Relaxed structures: amorphous SiO2/HfO2 with an oxide layer of 75% Rb and 25% La

Each slab has the added oxide between SiO2 below and HfO2 above. Learned potentials melted, quenched and relaxed it. DFT then relaxed only its middle, for up to 12 steps.

A slab (Hf24La2O102Rb6Si24), relaxed in r2SCAN:
158
Lattice="10.5 0 0 0 10.5 0 0 0 29" pbc="T T F"
O 4.819 0.511 5.103
O 2.461 5.691 5.266
O 5.513 8.206 5.255
O 10.147 10.12 5.343
O 2.208 0.648 5.431
O 5.112 5.533 5.443
O 7.657 6.452 5.408
O 1.726 8.403 5.37
O 7.354 10.024 5.371
O 3.628 3.132 5.457
O 10.402 6.494 5.637
Si 5.764 9.775 5.698
Si 3.611 1.467 5.779
Si 6.106 6.777 5.846
Si 1.202 9.896 5.849
Si 3.704 4.766 5.869
Si 1.471 6.856 5.904
Si 8.765 9.824 6.187
Si 8.962 6.721 6.378
O 8.879 8.307 6.783
O 5.441 9.821 7.305
O 8.666 0.412 7.377
O 3.866 1.414 7.38
O 8.414 3.063 7.525
O 3.632 4.993 7.49
O 1.766 6.825 7.513
O 6.324 6.992 7.452
O 1.096 9.805 7.454
O 8.94 5.704 7.658
Si 5.03 0.634 8.197
O 6.371 1.542 8.247
Si 7.987 1.631 8.174
Si 3.048 6.274 8.335
Si 8.961 4.293 8.455
O 4.09 7.516 8.533
O 0.683 1.491 8.683
O 0.04 3.918 8.815
Si 5.672 7.426 8.868
Si 1.024 10.437 8.936
Si 0.889 2.782 9.615
O 4.723 0.342 9.698
O 8.583 1.488 9.657
O 2.486 3.041 9.748
O 7.909 4.308 9.733
O 6.289 8.66 9.683
O 2.624 5.841 9.846
O 10.387 9.673 9.79
O 2.308 10.338 9.849
O 5.86 6.164 9.886
Rb 10.305 6.737 10.038
O 5.28 3.26 10.537
Si 3.602 0.035 10.83
Si 3.663 2.977 10.927
Si 6.844 3.738 10.917
O 0.028 2.652 11.011
O 8.443 8.73 10.99
Si 9.083 1.871 11.14
Si 6.845 8.943 11.233
Si 9.765 9.565 11.298
Si 2.916 5.772 11.47
Si 5.828 6.264 11.511
O 3.494 1.518 11.589
O 7.796 2.679 11.725
O 3.809 9.27 11.703
O 3.102 4.193 11.881
O 9.457 0.519 11.95
O 6.593 4.929 11.994
O 4.299 6.41 11.966
O 1.716 6.576 12.15
O 6.526 7.564 12.114
O 6.428 10.166 12.09
O 0.183 8.627 12.207
Si 1.198 7.8 13.192
O 2.213 8.836 13.864
La 4.675 8.975 13.897
Rb 7.311 1.143 14.261
O 0.627 7.004 14.456
O 9.455 2.949 14.836
O 4.34 0.391 14.879
Rb 0.92 0.752 14.884
Rb 1.446 4.238 15.033
O 3.839 7.071 15.152
O 9.025 9.76 15.462
Hf 2.163 7.696 15.821
Rb 5.03 4.184 15.946
Rb 8.784 6.961 15.952
Hf 9.048 3.129 16.672
Hf 4.018 0.389 16.852
O 2.342 9.383 16.877
O 7.652 4.578 16.95
O 5.322 9.274 17.013
O 7.663 1.484 17.082
O 2.671 1.856 17.086
O -0.001 4.391 17.277
O 1.468 6.632 17.26
Hf 8.873 10.299 17.257
O 10.243 1.458 17.395
O 5.203 1.752 17.893
O 5.527 5.504 18.087
O 10.33 9.067 18.234
O 7.7 8.826 18.285
O 2.851 4.796 18.716
Hf 0.837 5.405 18.723
Hf 7.386 5.057 18.852
Hf 5.445 8.94 18.91
Hf 1.954 9.05 18.94
O 3.645 10.243 18.937
Hf 6.939 1.775 19.022
O 8.569 3.211 19.027
O 9.01 6.349 18.99
O 3.652 7.702 19.065
La 3.252 2.366 19.17
Hf 10.182 1.829 19.342
O 8.7 0.528 19.418
Hf 4.297 5.902 19.485
Hf 9.098 8.266 19.561
O 6.134 0.104 19.842
O 1.079 0.303 19.779
O 0.852 3.518 19.788
O 6.102 3.607 19.8
O 6.153 7.125 19.849
O 0.854 7.304 19.808
O 2.376 1.896 21.413
O 7.628 1.897 21.431
O 2.371 5.395 21.413
O 7.624 5.4 21.431
O 2.377 8.909 21.414
O 7.632 8.906 21.432
O 5.102 1.899 21.623
O 10.346 1.897 21.618
O 5.098 5.401 21.617
O 10.343 5.396 21.614
O 5.104 8.902 21.623
O 10.349 8.898 21.619
Hf 0.963 0.149 21.9
Hf 6.218 0.15 21.917
Hf 0.96 3.647 21.897
Hf 6.214 3.649 21.913
Hf 0.958 7.147 21.896
Hf 6.213 7.15 21.914
Hf 3.623 1.898 23.004
Hf 8.88 1.894 23.014
Hf 3.622 5.398 23.002
Hf 8.878 5.395 23.013
Hf 3.626 8.902 23.002
Hf 8.883 8.897 23.014
O 4.772 0.149 23.436
O 7.586 0.149 23.393
O 10.03 0.146 23.434
O 2.332 0.153 23.375
O 2.329 3.65 23.37
O 7.582 3.648 23.387
O 10.025 3.646 23.432
O 4.769 3.651 23.431
O 4.768 7.149 23.433
O 7.583 7.149 23.387
O 10.025 7.143 23.429
O 2.329 7.151 23.365

A slab (Hf24La2O102Rb6Si24), relaxed in r2SCAN:
158
Lattice="10.5 0 0 0 10.5 0 0 0 30" pbc="T T F"
O 9.397 2.346 5.485
O 0.727 4.237 5.519
O 8.346 4.826 5.492
Si 9.644 3.925 5.887
O 1.41 1.772 5.955
O 10.32 10.194 5.976
O 6.551 6.678 6.099
O 3.377 3.662 6.163
Si 10.37 1.303 6.271
Si 1.814 3.294 6.365
O 2.364 9.515 6.48
Si 7.235 5.285 6.609
O 4.699 8.564 6.704
O 6.019 4.172 6.754
Si 0.819 9.331 6.931
O 4.219 6.012 7.024
Si 4.443 4.417 7.146
Si 5.361 7.169 7.091
O 0.429 7.787 7.259
O 9.6 4.135 7.474
Si 3.451 9.07 7.608
O 9.992 1.498 7.853
O 1.483 3.366 7.963
O 7.773 5.666 8.118
O 2.749 7.837 8.446
O 0.869 9.965 8.431
Si 0.24 4.218 8.593
Si 1.226 7.245 8.608
O 5.928 7.349 8.619
O 4.053 10.207 8.611
O 4.112 3.984 8.671
O 0.948 5.666 8.704
Si 10.428 0.563 9.106
Si 7.289 6.693 9.235
O 8.957 10.447 9.297
O 8.425 7.804 9.426
O 4.814 1.837 9.944
O 10.058 3.625 9.922
Si 4.914 0.244 9.968
O 0.461 7.856 10
Si 4.058 3.273 10.158
O 6.526 10.413 10.263
O 0.718 1.032 10.383
Si 8.107 0.136 10.635
O 2.524 2.884 10.646
O 7.032 5.978 10.648
Si 9.447 7.992 10.669
Rb 4.09 7.042 10.823
O 8.509 1.645 11.188
O 4.69 4.237 11.229
O 4.152 10.046 11.216
Si 9.439 3.022 11.327
Si 1.536 1.923 11.476
O 8.852 9.367 11.467
O 9.248 6.789 11.746
O 8.575 4.208 11.963
Si 7.986 5.736 11.995
O 0.288 2.693 12.206
O 2.261 0.887 12.47
Si 3.522 10.36 12.711
O 3.371 6.359 13.224
O 7.109 5.971 13.278
O 3.013 8.96 13.286
La 4.967 4.728 13.48
O 4.653 0.532 13.649
O 6.196 2.717 13.905
Rb 0.115 9.337 14.06
Si 3.156 7.563 14.254
O 3.667 2.954 14.388
Si 4.913 1.952 14.492
Rb 6.869 9.524 15.038
O 1.81 7.473 15.109
O 4.448 7.678 15.24
O 9.532 0.541 15.773
Rb 8.119 2.795 15.832
O 5.274 1.516 16.046
Rb 7.991 6.473 16.013
Rb 1.541 2.57 16.095
O 10.086 8.1 16.596
O 10.319 5.093 16.726
Hf 0.947 6.745 16.876
O 3.741 10.004 16.857
O 2.911 5.955 17.14
Si 4.887 0.557 17.302
Hf 3.991 7.746 17.258
O 6.077 7.861 17.418
La 9.907 10.198 17.676
O 6.345 10.467 17.78
O 2.046 8.365 18.225
O 8.835 2.645 18.479
O 7.993 5.376 18.494
O 4.245 1.264 18.62
O 8.16 8.805 18.602
Si 6.437 8.991 18.591
O 1.293 3.566 18.656
Hf 9.841 4.485 18.684
O 1.277 0.848 18.768
O 4.641 3.892 18.803
O 0.904 6.082 18.924
O 4.549 6.444 18.918
O 4.608 9.045 18.941
Hf 2.844 4.906 19.119
Hf 2.833 10.178 19.177
Hf 6.222 5.141 19.301
O 10.312 8.994 20.21
Hf 1.124 2.28 20.305
Hf 4.739 2.38 20.346
O 6.435 8.716 20.324
Hf 8.257 2.268 20.392
O 6.56 3.552 20.414
Hf 1.16 7.535 20.356
Hf 4.58 7.7 20.518
Hf 8.567 8.135 20.527
O 2.903 3.451 20.584
O 9.941 3.645 20.554
O 2.802 8.791 20.696
O 2.942 0.956 20.819
O 6.419 1.105 20.796
O 9.83 1.068 20.839
O 2.859 6.206 20.797
O 9.768 6.545 20.821
O 6.233 6.25 20.907
O 1.13 2.203 22.5
O 4.636 2.199 22.497
O 8.136 2.201 22.498
O 1.128 7.454 22.512
O 4.635 7.451 22.509
O 8.137 7.453 22.511
O 1.138 4.928 22.705
O 4.638 4.926 22.701
O 8.139 4.926 22.703
O 1.137 10.175 22.698
O 4.637 10.172 22.695
O 8.138 10.173 22.698
Hf 2.887 0.788 22.98
Hf 6.389 0.787 22.981
Hf 9.887 0.791 22.983
Hf 2.888 6.04 22.995
Hf 6.39 6.039 22.994
Hf 9.887 6.043 22.998
Hf 8.139 3.45 24.086
Hf 1.138 3.451 24.087
Hf 4.638 3.45 24.083
Hf 1.136 8.707 24.093
Hf 4.638 8.706 24.09
Hf 8.138 8.705 24.092
O 2.887 2.158 24.451
O 6.387 2.156 24.453
O 9.886 2.158 24.458
O 2.891 4.598 24.517
O 6.388 4.597 24.516
O 9.889 4.599 24.518
O 2.885 7.411 24.465
O 6.386 7.41 24.466
O 9.885 7.411 24.473
O 2.889 9.853 24.512
O 6.386 9.853 24.512
O 9.888 9.854 24.515

A slab (Hf24La2O102Rb6Si24), relaxed in r2SCAN:
158
Lattice="10.5 0 0 0 10.5 0 0 0 30" pbc="T T F"
O 9.19 0.723 5.503
O 6.332 1.3 5.483
O 3.861 0.31 5.646
O 1.359 10.039 5.729
O 3.289 8.157 5.91
O 3.444 5.372 6.062
Si 7.74 1.018 6.257
Si 4.929 1.329 6.337
Si 2.856 9.693 6.292
Si 10.483 0.13 6.375
O 4.402 2.863 6.417
Si 3.821 6.833 6.689
O 5.456 6.79 6.706
Si 3.469 4.04 7.012
O 7.414 4.981 6.976
O 7.447 10.14 7.039
O 1.947 3.514 7.062
O 8.003 7.577 7.072
O 0.426 1.409 7.245
O 7.867 2.301 7.244
O 9.841 3.925 7.21
O 9.927 9.384 7.248
Si 6.879 6.454 7.401
Si 0.567 2.962 7.636
Si 8.284 3.799 7.671
Si 8.409 9.022 7.677
O 5.157 0.792 7.87
O 3.045 9.826 7.922
O 3.082 6.84 8.167
O 3.98 4.497 8.517
O 5.314 8.679 8.69
Si 4.472 10.071 8.696
O 6.716 6.516 9.02
O 0.556 2.949 9.254
O 8.104 3.951 9.263
Si 3.398 5.754 9.332
O 8.279 9.181 9.269
Si 5.675 7.466 9.795
O 2.004 5.168 9.938
O 4.067 0.131 10.134
La 0.078 7.096 10.199
O 4.405 6.578 10.302
Si 1.528 3.593 10.438
O 2.799 2.568 10.473
Si 7.707 9.24 10.788
Si 8.165 4.366 10.879
O 9.357 5.517 10.854
O 1.593 8.532 10.948
O 6.492 8.169 10.99
O 7.081 0.18 11.073
Si 3.656 1.363 11.12
O 5.108 1.917 11.631
O 8.8 2.972 11.568
O 6.846 4.847 11.559
O 8.978 8.799 11.693
O 1.033 3.961 11.914
Si 6.165 0.845 12.253
O 2.905 0.683 12.371
O 1.254 6.638 12.522
Si 1.707 8.243 12.522
O 9.585 0.642 12.677
Si 8.761 2.041 12.867
O 5.29 10.189 12.988
Si 9.519 9.567 13.133
O 7.196 1.611 13.219
Si 1.405 5.054 13.156
O 3.108 8.685 13.244
O 0.549 9.043 13.348
Rb 6.859 6.91 13.466
Si 3.696 10.219 13.459
O 2.857 4.909 13.701
Rb 5.384 3.822 13.92
O 9.342 2.691 14.218
O 0.182 4.956 14.23
O 8.592 9.182 14.328
O 3.564 0.354 14.888
O 8.074 5.008 14.867
Si 9.402 4.173 14.973
Rb 0.905 1.357 15.796
Rb 7.83 0.698 16.113
Rb 9.45 7.053 16.121
Rb 2.871 6.085 16.206
O 5.715 2.273 16.297
O 9.866 3.84 16.488
Hf 4.195 1.077 16.736
O 2.895 2.799 16.776
O 5.599 9.978 17.175
O 2.729 10.206 17.507
La 6.222 3.585 18.16
O 4.239 4.886 18.393
O 8.078 5.037 18.381
O 1.111 5.062 18.381
O 8.319 2.339 18.539
Hf 9.777 3.908 18.542
O 4.346 7.564 18.526
O 7.941 7.646 18.491
O 4.321 2.043 18.642
O 0.851 2.446 18.64
Hf 2.683 3.566 18.597
O 0.837 8.02 18.727
Hf 6.09 8.81 18.68
Hf 2.832 8.977 19.008
Hf 9.473 8.792 19.219
O 7.643 10.031 19.304
O 4.738 9.785 19.775
O 9.975 0.058 19.899
Hf 1.071 6.236 20.143
Hf 4.432 6.152 20.112
Hf 7.829 6.155 20.113
Hf 8.1 1.271 20.186
O 6.161 5.051 20.25
O 9.775 5.22 20.223
Hf 4.293 1.088 20.347
Hf 0.938 1.356 20.292
O 2.406 10.469 20.278
O 2.683 5.099 20.396
O 6.212 2.001 20.588
O 6.216 7.585 20.573
O 2.706 2.481 20.653
O 2.686 7.618 20.671
O 9.544 7.697 20.749
O 9.703 2.478 20.766
O 0.938 1.213 22.36
O 4.434 1.214 22.361
O 7.937 1.214 22.361
O 0.938 6.464 22.364
O 4.435 6.463 22.365
O 7.934 6.465 22.365
O 0.935 3.735 22.553
O 4.436 3.736 22.557
O 7.936 3.736 22.555
O 0.935 8.985 22.555
O 4.439 8.988 22.554
O 7.935 8.985 22.558
Hf 2.685 2.618 22.845
Hf 6.185 2.619 22.846
Hf 9.685 2.618 22.845
Hf 2.686 7.868 22.848
Hf 9.685 7.868 22.849
Hf 6.184 7.867 22.851
Hf 0.936 5.201 23.943
Hf 4.435 5.202 23.946
Hf 7.936 5.202 23.944
Hf 0.936 10.453 23.941
Hf 4.437 10.453 23.943
Hf 7.936 10.451 23.944
O 2.684 1.242 24.318
O 6.186 1.236 24.313
O 9.685 1.238 24.314
O 2.685 6.492 24.321
O 6.183 6.487 24.32
O 9.686 6.489 24.318
O 6.187 4.046 24.375
O 9.686 4.048 24.372
O 2.683 4.05 24.372
O 2.687 9.302 24.371
O 6.185 9.296 24.38
O 9.686 9.298 24.376

A slab (Hf24La2O102Rb6Si24), relaxed in r2SCAN:
158
Lattice="10.5 0 0 0 10.5 0 0 0 29" pbc="T T F"
O 3.067 4.83 5.005
O 5.625 4.54 5.125
O 4.667 7.1 5.073
O 2.52 8.545 5.2
O 5.421 1.825 5.386
O 1.335 2.779 5.414
Si 4.436 5.567 5.519
O 0.04 7.7 5.535
O 4.965 9.688 5.517
O 0.708 10.421 5.457
O 9.241 5.176 5.645
Si 4.02 8.399 5.809
O 3.071 0.876 5.906
O 7.597 3.036 5.884
Si 1.106 8.886 5.917
Si 1.522 1.25 6.02
Si 5.995 3.208 5.989
Si 2.011 4.146 6.047
Si 4.64 0.647 6.151
Si 10.241 6.297 6.313
O 1.077 5.396 6.501
Si 8.636 4.002 6.615
O 4.352 5.691 7.14
O 9.753 3.099 7.356
O 2.792 3.655 7.4
O 3.855 8.33 7.439
O 5.402 3.393 7.514
O 1.316 8.785 7.544
O 1.115 1.322 7.565
O 5.012 0.699 7.735
O 9.558 6.74 7.732
O 7.817 4.798 7.771
Si 4.153 4.334 7.999
Si 10.461 2.067 8.373
Si 2.661 8.774 8.461
Si 8.626 5.834 8.7
O 2.993 10.184 9.108
Si 4.223 0.706 9.159
O 9.736 0.974 9.336
O 0.835 3.039 9.364
O 7.467 6.765 9.414
O 3.453 2.084 9.546
O 4.201 4.717 9.524
O 2.523 7.712 9.656
O 9.442 5.144 9.906
Rb 7.124 2.745 10.222
O 5.346 0.365 10.264
Si 2.04 2.494 10.296
Si 10.335 0.603 10.88
O 1.398 1.166 11.003
Si 7.208 7.281 10.951
O 6.953 8.888 11.003
Si 3.836 4.64 11.112
Si 3.094 7.695 11.188
O 10.373 9.512 11.196
O 2.48 3.691 11.287
O 4.387 8.656 11.288
Si 5.601 9.722 11.442
Si 9.633 5.649 11.476
O 3.334 6.129 11.532
O 0.387 6.671 11.654
O 9.418 1.583 11.777
O 6.02 6.57 11.784
O 8.48 6.748 11.784
O 5.03 3.904 11.855
O 2.057 8.419 12.2
O 9.604 4.268 12.315
Si 0.405 8.269 12.253
O 5.676 -0.001 12.84
Si 9.5 2.703 13.038
Si 6.105 6.417 13.435
Rb 2.454 0.725 13.677
O 10.338 8.443 13.691
O 8.07 2.507 13.759
O 0.292 2.493 13.907
La 5.901 3.326 13.901
Rb 1.677 4.859 13.88
O 7.069 5.236 13.919
O 4.586 5.988 13.93
O 6.42 7.807 14.2
O 3.789 3.2 14.886
La 6.083 9.85 15.068
O 4.033 9.014 15.249
Hf 4.138 7.089 15.515
Rb 1.087 8.902 15.963
O 2.436 6.399 16.231
Rb 9.759 1.964 16.444
Rb 8.45 6.316 16.413
O 5.319 1.367 16.462
Hf 3.706 2.581 16.686
O 2.153 1.401 16.752
O 5.503 6.684 16.799
O 6.867 9.665 17.828
O 0.567 4.408 17.926
O 3.726 4.314 17.965
Hf 1.936 5.851 18.113
O 6.986 4.671 18.175
O 3.722 9.758 18.248
O 0.351 10.199 18.266
Hf 5.524 0.53 18.406
Hf 2.085 0.565 18.642
Hf 5.393 5.809 18.582
O 0.945 7.422 18.572
O 3.894 1.806 18.749
O 3.537 6.76 19.036
O 8.861 7.745 19.043
O 9.111 2.521 19.058
O 6.463 1.864 19.386
Hf 7.379 8.81 19.648
Hf 7.475 3.502 19.697
Hf 0.099 3.593 19.697
O 5.839 7.425 19.675
Hf 10.495 8.812 19.654
O 1.677 2.192 19.782
Hf 3.912 8.542 19.826
Hf 3.497 3.414 19.879
O 5.306 4.482 20.24
O 2.008 4.769 20.18
O 2.054 9.659 20.249
O 5.445 9.928 20.234
O 9.041 4.746 20.344
O 8.907 9.974 20.329
O 0.22 3.475 21.912
O 3.717 3.473 21.914
O 7.217 3.474 21.912
O 0.219 8.725 21.91
O 3.717 8.724 21.912
O 7.219 8.725 21.909
O 0.22 0.752 22.105
O 3.72 0.751 22.106
O 7.218 0.751 22.105
O 0.22 6.002 22.106
O 3.719 6 22.109
O 7.22 6.001 22.105
Hf 1.968 4.888 22.398
Hf 5.469 4.887 22.397
Hf 8.97 4.888 22.396
Hf 1.969 10.139 22.395
Hf 5.468 10.138 22.394
Hf 8.969 10.139 22.394
Hf 0.22 2.223 23.495
Hf 3.719 2.223 23.496
Hf 7.219 2.223 23.495
Hf 0.219 7.475 23.495
Hf 3.72 7.474 23.496
Hf 7.22 7.474 23.493
O 1.97 1.076 23.92
O 5.469 1.078 23.92
O 8.969 1.076 23.919
O 1.966 3.518 23.872
O 5.469 3.519 23.871
O 8.969 3.517 23.868
O 1.969 6.327 23.921
O 5.471 6.329 23.919
O 8.969 6.327 23.92
O 1.967 8.769 23.869
O 5.47 8.769 23.868
O 8.967 8.768 23.866

A slab (Hf24La2O102Rb6Si24), relaxed in r2SCAN:
158
Lattice="10.5 0 0 0 10.5 0 0 0 30" pbc="T T F"
O 4.816 9.271 5.497
O 5.303 1.534 5.623
O 2.946 6.941 5.72
O 7.318 10.379 5.708
O 1.127 8.597 5.811
O 5.71 4.229 5.924
Si 5.718 0.02 6.071
O 1.994 0.681 6.141
O 5.503 6.865 6.205
Si 4.252 7.87 6.213
O 0.053 6.23 6.287
O 7.854 5.862 6.423
Si 1.434 7.113 6.406
O 9.991 10.393 6.414
Si 5.011 2.874 6.505
O 3.381 3.003 6.471
O 0.699 2.908 6.581
Si 1.025 9.971 6.64
Si 8.499 0.38 6.72
O 8.59 2.023 6.698
Si 6.28 5.552 6.712
Si 2.096 2.129 6.897
Si 9.253 5.872 7.255
Si 9.8 2.844 7.428
O 5.594 0.103 7.694
O 3.852 8.416 7.68
O 9.397 4.352 7.794
O 5.571 2.79 8.05
O 1.685 7.072 8.026
O 1.512 9.627 8.17
O 8.112 10.235 8.164
O 6.005 5.307 8.313
O 2.183 1.842 8.501
O 9.069 6.907 8.519
Si 2.499 8.381 8.561
O 10.091 1.973 8.764
Si 6.66 10.375 8.876
Si 5.738 3.947 9.189
O 6.083 9.012 9.529
Si 0.952 1.503 9.62
O 6.84 0.986 10.029
O 4.362 4.446 10.001
Rb 1.496 5.059 10.149
O 2.666 8.424 10.104
Si 9.2 7.21 10.185
O 6.865 3.759 10.301
O 1.097 0.063 10.456
O 0.055 8.134 10.556
O 5.84 6.55 10.715
O 7.914 7.915 10.836
O 0.977 2.482 10.907
O 9.429 5.772 10.885
Si 6.267 8.14 10.872
Si 1.376 9.017 10.948
Si 4.706 5.529 11.224
O 8.969 1.805 11.509
Si 7.499 1.023 11.571
O 3.444 6.396 11.745
Si 6.698 3.724 11.939
O 5.008 8.597 11.876
Si 10.342 2.412 12.184
O 7.433 10.113 12.244
O 6.546 2.172 12.322
O 5.303 4.509 12.35
O 2.171 8.777 12.371
O 10.296 4.006 12.534
Si 9.301 5.318 12.511
Si 3.658 7.867 12.583
Rb 3.413 1.271 12.686
O 7.825 4.578 12.667
O 0.352 1.554 13.405
O 9.531 6.504 13.485
O 3.941 7.626 14.087
Rb 9.667 9.335 14.067
Rb 6.235 9.225 14.727
O 2.968 2.144 15.112
Rb 6.075 5.031 15.111
O 6.226 1.888 15.437
La 0.658 2.145 15.789
Rb 1.984 7.757 15.897
O 8.232 0.192 16.343
Hf 4.366 1.848 16.355
O 1.263 0.057 16.525
Si 7.452 1.624 16.467
O 8.421 2.923 16.542
O 1.117 4.273 16.539
O 4.733 10.348 16.504
O 4.833 3.712 17.084
O 6.73 1.327 18.011
La 8.503 4.823 18.114
O 10.255 6.357 18.142
O 3.396 1.25 18.164
O 6.372 6.022 18.244
O 3.108 6.305 18.19
O 6.592 8.99 18.225
O 10.064 8.965 18.185
O 9.986 1.023 18.322
Hf 1.358 5.066 18.278
O 2.964 9.044 18.328
Hf 4.747 9.966 18.431
Hf 8.378 10.034 18.439
Hf 1.193 10.188 18.428
Hf 4.617 4.931 18.636
O 0.052 3.78 19.081
O 2.78 3.894 19.142
O 8.141 3.255 19.753
Hf 6.59 7.425 19.78
Hf 10.079 7.498 19.828
Hf 6.604 2.06 19.914
Hf 3.281 2.185 19.895
Hf 9.921 2.17 19.901
O 5.098 3.333 19.866
Hf 2.981 7.566 19.867
O 4.823 8.507 19.967
O 8.322 8.586 19.96
O 1.405 1.137 20.146
O 1.249 8.71 20.082
O 4.897 0.743 20.239
O 8.27 0.716 20.267
O 1.353 6.139 20.298
O 8.36 6.099 20.257
O 4.794 6.05 20.368
O 3.096 1.968 21.961
O 6.592 1.965 21.962
O 10.096 1.964 21.967
O 3.098 7.218 21.968
O 6.594 7.215 21.971
O 10.093 7.214 21.971
O 3.091 4.691 22.163
O 6.592 4.69 22.162
O 10.097 4.687 22.162
O 3.092 9.943 22.166
O 6.595 9.937 22.161
O 10.093 9.938 22.158
Hf 1.342 0.555 22.448
Hf 4.845 0.552 22.449
Hf 8.343 0.553 22.448
Hf 1.343 5.803 22.455
Hf 4.842 5.805 22.456
Hf 8.345 5.804 22.453
Hf 3.093 3.215 23.548
Hf 6.592 3.217 23.546
Hf 10.094 3.218 23.549
Hf 3.093 8.468 23.552
Hf 6.594 8.466 23.553
Hf 10.094 8.47 23.55
O 1.351 1.922 23.921
O 4.845 1.922 23.92
O 8.336 1.925 23.918
O 1.35 7.175 23.925
O 4.844 7.172 23.93
O 8.345 7.174 23.926
O 1.342 4.362 23.981
O 4.839 4.362 23.977
O 8.345 4.364 23.973
O 1.339 9.615 23.975
O 4.845 9.612 23.974
O 8.344 9.616 23.974

A slab (Hf24La2O102Rb6Si24), relaxed in r2SCAN:
158
Lattice="10.5 0 0 0 10.5 0 0 0 29" pbc="T T F"
O 3.835 1.949 5.041
O 5.42 7.312 5.039
O 4.566 9.791 5.123
O 7.179 9.641 5.201
O 4.214 4.76 5.287
O 2.009 0.063 5.474
O 0.617 8.298 5.531
O 9.753 10.49 5.532
O 2.869 7.014 5.578
Si 5.799 8.831 5.605
Si 3.579 0.453 5.684
O 0.619 5.64 5.666
Si 4.319 6.324 5.783
O 7.817 1.751 5.89
Si 3.627 3.347 5.886
Si 8.202 0.136 6.013
Si 0.658 9.84 6.029
O 2.006 3.444 6.064
Si 1.352 7.005 6.127
O 9.778 3.491 6.174
Si 0.667 4.243 6.497
Si 8.435 2.931 6.874
O 5.976 8.555 7.198
O 3.978 0.544 7.262
O 4.425 3.103 7.282
O 7.401 4.099 7.397
O 4.625 6.351 7.385
O 0.725 9.852 7.637
O 8.092 10.269 7.607
O 1.272 7.04 7.76
Si 4.677 1.736 8.12
O 0.771 4.534 8.095
O 8.822 2.155 8.241
Si 5.634 7.336 8.211
O 6.238 1.427 8.444
O 9.278 5.893 8.613
Si 7.788 0.97 8.656
Si 7.857 5.084 8.675
Si 0.418 5.961 8.742
O 6.863 6.361 8.661
O 2.93 9.438 8.987
Si 1.353 9.845 9.115
O 3.951 1.87 9.55
O 4.907 7.782 9.581
O 7.642 4.065 9.926
O 1.214 0.738 9.973
O 0.679 8.714 10.08
Si 3.956 8.97 10.146
O 0.925 5.959 10.232
O 7.921 1.204 10.268
Rb 4.601 4.671 10.414
O 5.01 10.154 10.546
Si 4.41 1.134 10.947
Si 8.158 2.766 10.865
O 9.708 2.991 11.113
O 3 8.471 11.37
Si 1.548 0.886 11.587
Si 1.343 8.601 11.583
O 5.206 2.222 11.729
O 3.142 0.699 11.811
Si 1.298 5.804 11.836
O 2.798 5.513 12.095
O 1.285 2.29 12.279
O 7.471 2.925 12.283
O 0.976 10.015 12.313
O 0.841 7.324 12.396
Si 10.44 3.207 12.572
O 0.298 4.805 12.607
Si 5.999 2.908 13.043
O 5.506 4.377 13.34
Rb 4.533 6.82 13.49
O 9.783 2.727 13.892
O 6.077 1.897 14.27
Rb 3.239 3.375 15.108
O 7.229 9.519 15.229
Rb 0.442 6.243 15.365
La 5.016 10.13 15.392
La 8.157 2.655 15.55
Rb 6.992 6.519 15.722
Rb 1.248 10.176 15.746
O 4.083 8.115 16.002
O 9.147 0.609 16.243
O 3.642 1.096 16.203
O 8.923 4.566 16.237
O 9.358 8.32 16.256
Si 8.421 9.638 16.273
O 5.295 9.977 17.745
O 5.242 2.918 17.938
O 5.291 6.159 17.913
O 7.919 9.652 17.879
O 7.95 2.649 17.966
O 10.462 2.748 17.967
O 2.735 2.967 18.033
O 2.77 6.225 17.964
O 0.03 6.295 17.98
O 8.025 6.353 18.141
Hf 4.002 7.997 18.051
O 2.75 9.736 18.056
Hf 3.978 1.139 18.217
O 10.464 9.797 18.182
Hf 9.298 4.568 18.261
Hf 9.401 1.067 18.444
Hf 9.387 7.96 18.427
Hf 4.085 4.567 18.501
Hf 1.381 2.826 19.542
Hf 6.624 2.793 19.524
Hf 1.441 6.29 19.545
Hf 6.619 6.32 19.545
O 5.502 8.095 19.525
Hf 6.574 9.82 19.49
Hf 1.451 9.766 19.588
O 5.505 1.06 19.708
O 0.29 4.549 19.739
O 0.303 1.086 19.88
O 2.797 1.073 19.934
O 5.512 4.55 19.911
O 8.03 4.48 19.92
O 0.3 7.989 19.869
O 2.817 7.989 19.945
O 8.038 0.974 19.96
O 8.02 8.118 19.999
O 2.8 4.581 20.054
O 1.649 2.786 21.665
O 6.895 2.802 21.663
O 1.653 6.289 21.666
O 6.898 6.292 21.664
O 1.646 9.795 21.659
O 6.896 9.789 21.656
O 4.173 2.796 21.863
O 9.423 2.795 21.858
O 4.176 6.293 21.859
O 9.428 6.29 21.853
O 4.173 9.794 21.851
O 9.42 9.791 21.863
Hf 3.058 1.043 22.145
Hf 8.311 1.044 22.145
Hf 8.307 4.544 22.148
Hf 3.061 8.044 22.143
Hf 8.309 8.039 22.145
Hf 3.06 4.544 22.151
Hf 0.394 2.791 23.247
Hf 5.644 2.795 23.249
Hf 0.393 6.289 23.246
Hf 5.646 6.294 23.249
Hf 0.396 9.79 23.244
Hf 5.644 9.793 23.239
O 1.687 1.039 23.619
O 6.937 1.045 23.612
O 1.687 4.539 23.62
O 6.938 4.546 23.623
O 1.688 8.046 23.613
O 6.938 8.044 23.616
O 4.497 1.042 23.67
O 9.748 1.044 23.672
O 4.497 4.547 23.68
O 9.746 4.544 23.675
O 4.497 8.047 23.67
O 9.747 8.036 23.672
